Relaxed crystal structures

CaNiIn4 (Cmcm), relaxed in r2SCAN:
{"group": "Cmcm", "cell": {"a": 4.421, "b": 16.635, "c": 7.302}, "sites": [["Ca", "4c", 0, 0.1251, 0.25], ["Ni", "4c", 0, 0.7741, 0.25], ["In", "8f", 0, 0.312, 0.0482], ["In", "4c", 0, 0.9277, 0.25], ["In", "4b", 0, 0.5, 0]]}

YNi2In (Pmma), relaxed in r2SCAN:
{"group": "Pmma", "cell": {"a": 5.06, "b": 3.999, "c": 6.969}, "sites": [["Y", "2f", 0.25, 0.5, 0.2697], ["Ni", "2a", 0, 0, 0], ["Ni", "2f", 0.25, 0.5, 0.8904], ["In", "2e", 0.25, 0, 0.6498]]}

BaNiIn2 (Cmcm), relaxed in r2SCAN:
{"group": "Cmcm", "cell": {"a": 4.424, "b": 12.077, "c": 7.764}, "sites": [["Ba", "4c", 0, 0.0417, 0.25], ["Ni", "4c", 0, 0.7743, 0.25], ["In", "8f", 0, 0.3252, 0.058]]}

EuNiIn2 (Cmcm), relaxed in r2SCAN:
{"group": "Cmcm", "cell": {"a": 4.375, "b": 10.6, "c": 7.629}, "sites": [["Eu", "4c", 0, 0.0574, 0.25], ["Ni", "4c", 0, 0.7811, 0.25], ["In", "8f", 0, 0.3456, 0.0531]]}

YbNiIn2 (Cmcm), relaxed in r2SCAN:
{"group": "Cmcm", "cell": {"a": 4.272, "b": 10.281, "c": 7.548}, "sites": [["Yb", "4c", 0, 0.0625, 0.25], ["Ni", "4c", 0, 0.7815, 0.25], ["In", "8f", 0, 0.352, 0.0517]]}
